Relaxed structures from a DFT study of these cases:
- Ni on Al's site in Al3Sc (Pm-3m)
- off-center Ni on Sc's site in Al3Sc (Pm-3m)

They can include metastable forms and reference structures, such as a clean host or a free molecule. Learned potentials proposed many of the starting structures, and made any amorphous part.

A periodic cell (Al162NiSc53), relaxed in r2SCAN:
216
Lattice="12.2612 0 12.2612 0 12.2612 12.2612 -12.2612 0 12.2612" pbc="T T T"
Al -1.937 0.001 1.937
Al 1.937 0.001 1.937
Al -2.032 2.035 4.068
Al 2.032 2.035 4.068
Al -2.044 0 6.12
Al 2.044 0 6.12
Al -4.088 2.04 6.127
Al 0 2.045 6.125
Al 4.088 2.04 6.127
Al -2.044 4.085 6.128
Al 2.044 4.085 6.128
Al 0 6.132 6.131
Sc -4.089 -0.001 8.172
Sc 0 -0.001 8.167
Sc 4.089 -0.001 8.172
Al -6.134 2.04 8.173
Al -2.045 2.043 8.171
Al 2.045 2.043 8.171
Al 6.134 2.04 8.173
Sc 0 4.084 8.171
Al -2.045 6.128 8.174
Al 2.045 6.128 8.174
Sc 0 8.165 8.172
Al -6.141 0 10.217
Al -2.046 0 10.216
Al 2.046 0 10.216
Al 6.141 0 10.217
Al -8.194 2.035 10.229
Al -4.09 2.043 10.216
Al 0 2.043 10.216
Al 4.09 2.043 10.216
Al 8.194 2.035 10.229
Al -6.133 4.085 10.217
Al -2.046 4.083 10.215
Al 2.046 4.083 10.215
Al 6.133 4.085 10.217
Al -4.088 6.128 10.216
Al 0 6.125 10.213
Al 4.088 6.128 10.216
Al -2.033 8.172 10.228
Al 2.033 8.172 10.228
Al -10.324 0.001 10.324
Al 10.324 0.001 10.324
Al 0 10.247 10.28
Sc -4.094 -0.001 12.261
Sc 0 0.001 12.261
Sc 4.094 -0.001 12.261
Al -6.136 2.045 12.261
Al -2.046 2.043 12.261
Al 2.046 2.043 12.261
Al 6.136 2.045 12.261
Sc -4.09 4.084 12.261
Sc 0 4.088 12.261
Sc 4.09 4.084 12.261
Al -6.13 6.132 12.261
Al -2.048 6.125 12.261
Al 2.048 6.125 12.261
Al 6.13 6.132 12.261
Sc 0 8.139 12.261
Sc -4.089 8.165 12.261
Sc 4.089 8.165 12.261
Al -1.981 10.247 12.261
Al 1.981 10.247 12.261
Al 0 10.247 14.242
Al -6.141 0 14.305
Al -2.046 0 14.307
Al 2.046 0 14.307
Al 6.141 0 14.305
Al -8.194 2.035 14.293
Al -4.09 2.043 14.306
Al 0 2.043 14.307
Al 4.09 2.043 14.306
Al 8.194 2.035 14.293
Al -6.133 4.085 14.306
Al -2.046 4.083 14.307
Al 2.046 4.083 14.307
Al 6.133 4.085 14.306
Al -8.173 6.134 14.306
Al -4.088 6.128 14.307
Al 0 6.125 14.31
Al 4.088 6.128 14.307
Al 8.173 6.134 14.306
Al -6.127 8.178 14.306
Al -2.033 8.172 14.295
Al 2.033 8.172 14.295
Al 6.127 8.178 14.306
Sc -4.089 -0.001 16.35
Sc 4.089 -0.001 16.35
Al -6.134 2.04 16.35
Al 6.134 2.04 16.35
Sc -8.181 4.078 16.341
Sc 8.181 4.078 16.341
Al -10.217 6.134 16.35
Al -6.129 6.131 16.346
Al -2.045 6.128 16.349
Al 2.045 6.128 16.349
Al 6.129 6.131 16.346
Al 10.217 6.134 16.35
Sc -4.075 8.185 16.336
Sc 4.075 8.185 16.336
Al -6.126 10.219 16.346
Al -2.026 10.226 16.327
Al 2.026 10.226 16.327
Al 6.126 10.219 16.346
Sc -4.076 12.259 16.337
Sc 4.076 12.259 16.337
Sc 0 -0.001 16.355
Al -2.045 2.043 16.352
Al 2.045 2.043 16.352
Sc -4.091 4.085 16.352
Sc 0 4.084 16.351
Sc 4.091 4.085 16.352
Sc -8.172 8.174 16.351
Sc 0 8.165 16.35
Sc 8.172 8.174 16.351
Sc 0 12.259 16.36
Al -2.044 0 18.403
Al 2.044 0 18.403
Al -4.088 2.04 18.395
Al 0 2.045 18.398
Al 4.088 2.04 18.395
Al -6.131 4.083 18.392
Al -2.044 4.085 18.394
Al 2.044 4.085 18.394
Al 6.131 4.083 18.392
Al -8.177 6.131 18.393
Al -4.084 6.131 18.391
Al 0 6.132 18.392
Al 4.084 6.131 18.391
Al 8.177 6.131 18.393
Al -10.216 8.178 18.395
Al -6.131 8.179 18.392
Al -2.045 8.178 18.388
Al 2.045 8.178 18.388
Al 6.131 8.179 18.392
Al 10.216 8.178 18.395
Al -8.176 10.219 18.397
Al -4.085 10.219 18.387
Al 0 10.215 18.384
Al 4.085 10.219 18.387
Al 8.176 10.219 18.397
Al -6.131 12.258 18.392
Al 6.131 12.258 18.392
Sc -8.171 4.085 20.432
Sc -4.08 4.078 20.442
Sc 0 4.096 20.436
Sc 4.08 4.078 20.442
Sc 8.171 4.085 20.432
Al -6.132 6.131 20.438
Al -2.044 6.134 20.434
Al 2.044 6.134 20.434
Al 6.132 6.131 20.438
Sc -8.186 8.185 20.448
Sc -4.089 8.174 20.433
Sc 0 8.177 20.432
Sc 4.089 8.174 20.433
Sc 8.186 8.185 20.448
Al -6.135 10.219 20.437
Al -2.046 10.217 20.432
Al 2.046 10.217 20.432
Al 6.135 10.219 20.437
Sc -8.186 12.259 20.447
Sc 8.186 12.259 20.447
Al -2.032 2.035 20.455
Al 2.032 2.035 20.455
Al 0 2.057 22.476
Al -2.04 4.097 22.482
Al 2.04 4.097 22.482
Al -4.088 6.134 22.478
Al 0 6.141 22.48
Al 4.088 6.134 22.478
Al -6.134 8.178 22.478
Al -2.045 8.179 22.477
Al 2.045 8.179 22.477
Al 6.134 8.178 22.478
Al -8.195 10.226 22.496
Al -4.09 10.217 22.477
Al 0 10.221 22.477
Al 4.09 10.217 22.477
Al 8.195 10.226 22.496
Ni 0 0.8 24.522
Al -2.047 2.057 24.522
Al 2.047 2.057 24.522
Sc -4.086 4.096 24.522
Sc 0 4.112 24.522
Sc 4.086 4.096 24.522
Al -2.042 6.141 24.522
Al 2.042 6.141 24.522
Sc -4.09 8.177 24.522
Sc 0 8.182 24.522
Sc 4.09 8.177 24.522
Al -6.138 10.215 24.522
Al -2.046 10.221 24.522
Al 2.046 10.221 24.522
Al 6.138 10.215 24.522
Sc -8.163 12.259 24.522
Sc 8.163 12.259 24.522
Al -8.195 10.226 26.549
Al 8.195 10.226 26.549
Al 0 2.057 26.569
Al -2.04 4.097 26.563
Al 2.04 4.097 26.563
Al 0 6.141 26.565
Al -2.045 8.179 26.568
Al 2.045 8.179 26.568
Al -4.09 10.217 26.568
Al 0 10.221 26.568
Al 4.09 10.217 26.568
Sc 0 4.096 28.609
Sc 0 8.177 28.613
Al -2.046 10.217 28.613
Al 2.046 10.217 28.613
Al 0 10.215 30.661
Al -2.026 10.226 32.718
Al 2.026 10.226 32.718
Sc 0 12.259 32.685

A periodic cell (Al161NiSc54), relaxed in r2SCAN:
216
Lattice="12.2612 0 12.2612 0 12.2612 12.2612 -12.2612 0 12.2612" pbc="T T T"
Al -1.959 0.084 2.044
Al 1.959 0.084 2.044
Ni 0 2.044 2.044
Al -1.959 2.044 4.003
Al 1.959 2.044 4.003
Sc -4.072 0.007 4.08
Sc 4.072 0.007 4.08
Sc 0 4.111 4.111
Al -6.128 0.003 6.128
Al -2.039 0.008 6.125
Al 2.039 0.008 6.125
Al 6.128 0.003 6.128
Al -4.072 2.044 6.119
Al 0 2.044 6.124
Al 4.072 2.044 6.119
Al -2.039 4.079 6.125
Al 2.039 4.079 6.125
Al 0 6.134 6.134
Sc -8.176 0.002 8.177
Sc -4.085 0.002 8.172
Sc 0 0 8.174
Sc 4.085 0.002 8.172
Sc 8.176 0.002 8.177
Al -6.131 2.044 8.174
Al -2.041 2.044 8.177
Al 2.041 2.044 8.177
Al 6.131 2.044 8.174
Sc -4.085 4.085 8.172
Sc 0 4.087 8.174
Sc 4.085 4.085 8.172
Al -2.045 6.131 8.176
Al 2.045 6.131 8.176
Sc 0 8.174 8.174
Al -6.134 0.003 10.22
Al -2.044 0 10.218
Al 2.044 0 10.218
Al 6.134 0.003 10.22
Al -4.088 2.044 10.217
Al 0 2.044 10.219
Al 4.088 2.044 10.217
Al -6.134 4.084 10.22
Al -2.044 4.087 10.218
Al 2.044 4.087 10.218
Al 6.134 4.084 10.22
Al -4.088 6.129 10.219
Al 0 6.13 10.218
Al 4.088 6.129 10.219
Al -2.045 8.172 10.218
Al 2.045 8.172 10.218
Al 0 10.214 10.214
Sc 0 12.238 12.238
Sc -8.189 0.007 12.269
Sc -4.089 0.001 12.262
Sc 0 0 12.261
Sc 4.089 0.001 12.262
Sc 8.189 0.007 12.269
Al -10.303 2.044 12.345
Al -6.138 2.044 12.263
Al -2.044 2.044 12.262
Al 2.044 2.044 12.262
Al 6.138 2.044 12.263
Al 10.303 2.044 12.345
Sc -8.189 4.08 12.269
Sc -4.089 4.086 12.262
Sc 0 4.087 12.261
Sc 4.089 4.086 12.262
Sc 8.189 4.08 12.269
Al -6.134 6.128 12.264
Al -2.044 6.13 12.261
Al 2.044 6.13 12.261
Al 6.134 6.128 12.264
Sc -4.085 8.177 12.263
Sc 0 8.174 12.262
Sc 4.085 8.177 12.263
Al -2.039 10.223 12.269
Al 2.039 10.223 12.269
Al -6.138 0.002 14.305
Al -2.044 0.001 14.305
Al 2.044 0.001 14.305
Al 6.138 0.002 14.305
Al -8.171 2.044 14.305
Al -4.092 2.044 14.305
Al 0 2.044 14.305
Al 4.092 2.044 14.305
Al 8.171 2.044 14.305
Al -10.303 4.003 14.305
Al 10.303 4.003 14.305
Al -6.138 4.085 14.305
Al -2.044 4.086 14.305
Al 2.044 4.086 14.305
Al 6.138 4.085 14.305
Al -4.088 6.131 14.305
Al 0 6.129 14.305
Al 4.088 6.131 14.305
Al -6.131 8.174 14.305
Al -2.041 8.171 14.305
Al 2.041 8.171 14.305
Al 6.131 8.174 14.305
Al -4.072 10.229 14.305
Al 0 10.224 14.305
Al 4.072 10.229 14.305
Sc -4.089 0.001 16.348
Sc 0 0 16.348
Sc 4.089 0.001 16.348
Al -6.138 2.044 16.346
Al -2.044 2.044 16.348
Al 2.044 2.044 16.348
Al 6.138 2.044 16.346
Sc -8.189 4.08 16.341
Sc -4.089 4.086 16.348
Sc 0 4.087 16.348
Sc 4.089 4.086 16.348
Sc 8.189 4.08 16.341
Al -6.134 6.128 16.346
Al -2.044 6.13 16.348
Al 2.044 6.13 16.348
Al 6.134 6.128 16.346
Sc -8.176 8.172 16.347
Sc -4.085 8.177 16.347
Sc 0 8.174 16.348
Sc 4.085 8.177 16.347
Sc 8.176 8.172 16.347
Al -6.128 10.22 16.346
Al -2.039 10.223 16.341
Al 2.039 10.223 16.341
Al 6.128 10.22 16.346
Sc 0 12.238 16.372
Al -2.044 0 18.391
Al 2.044 0 18.391
Al -4.088 2.044 18.392
Al 0 2.044 18.391
Al 4.088 2.044 18.392
Al -6.134 4.084 18.389
Al -2.044 4.087 18.391
Al 2.044 4.087 18.391
Al 6.134 4.084 18.389
Al -8.175 6.128 18.389
Al -4.088 6.129 18.391
Al 0 6.13 18.391
Al 4.088 6.129 18.391
Al 8.175 6.128 18.389
Al -10.217 8.176 18.392
Al -6.131 8.174 18.389
Al -2.045 8.172 18.392
Al 2.045 8.172 18.392
Al 6.131 8.174 18.389
Al 10.217 8.176 18.392
Al -8.173 10.219 18.391
Al -4.086 10.22 18.389
Al 0 10.214 18.396
Al 4.086 10.22 18.389
Al 8.173 10.219 18.391
Sc 0 0 20.435
Al -2.041 2.044 20.432
Al 2.041 2.044 20.432
Sc -4.085 4.085 20.438
Sc 0 4.087 20.435
Sc 4.085 4.085 20.438
Al -6.131 6.128 20.435
Al -2.045 6.131 20.433
Al 2.045 6.131 20.433
Al 6.131 6.128 20.435
Sc -8.17 8.174 20.435
Sc -4.091 8.174 20.435
Sc 0 8.174 20.435
Sc 4.091 8.174 20.435
Sc 8.17 8.174 20.435
Al -10.217 10.218 20.433
Al -6.131 10.22 20.435
Al -2.045 10.218 20.437
Al 2.045 10.218 20.437
Al 6.131 10.22 20.435
Al 10.217 10.218 20.433
Al -2.039 0.008 22.484
Al 2.039 0.008 22.484
Al -4.072 2.044 22.49
Al 0 2.044 22.485
Al 4.072 2.044 22.49
Al -2.039 4.079 22.484
Al 2.039 4.079 22.484
Al -4.086 6.128 22.482
Al 0 6.134 22.475
Al 4.086 6.128 22.482
Al -6.131 8.174 22.481
Al -2.045 8.176 22.479
Al 2.045 8.176 22.479
Al 6.131 8.174 22.481
Al -8.175 10.22 22.482
Al -4.088 10.219 22.48
Al 0 10.218 22.48
Al 4.088 10.219 22.48
Al 8.175 10.22 22.482
Sc 0 4.111 24.499
Al -2.039 6.125 24.53
Al 2.039 6.125 24.53
Sc -4.085 8.172 24.524
Sc 0 8.174 24.523
Sc 4.085 8.172 24.524
Al -6.134 10.22 24.525
Al -2.044 10.218 24.523
Al 2.044 10.218 24.523
Al 6.134 10.22 24.525
Al -4.072 6.119 26.566
Al 0 6.124 26.566
Al 4.072 6.119 26.566
Al -2.041 8.177 26.566
Al 2.041 8.177 26.566
Al -4.088 10.217 26.566
Al 0 10.219 26.566
Al 4.088 10.217 26.566
Al -2.039 6.125 28.602
Al 2.039 6.125 28.602
Sc 0 8.174 28.609
Al -2.044 10.218 28.609
Al 2.044 10.218 28.609
Al 0 10.218 30.652
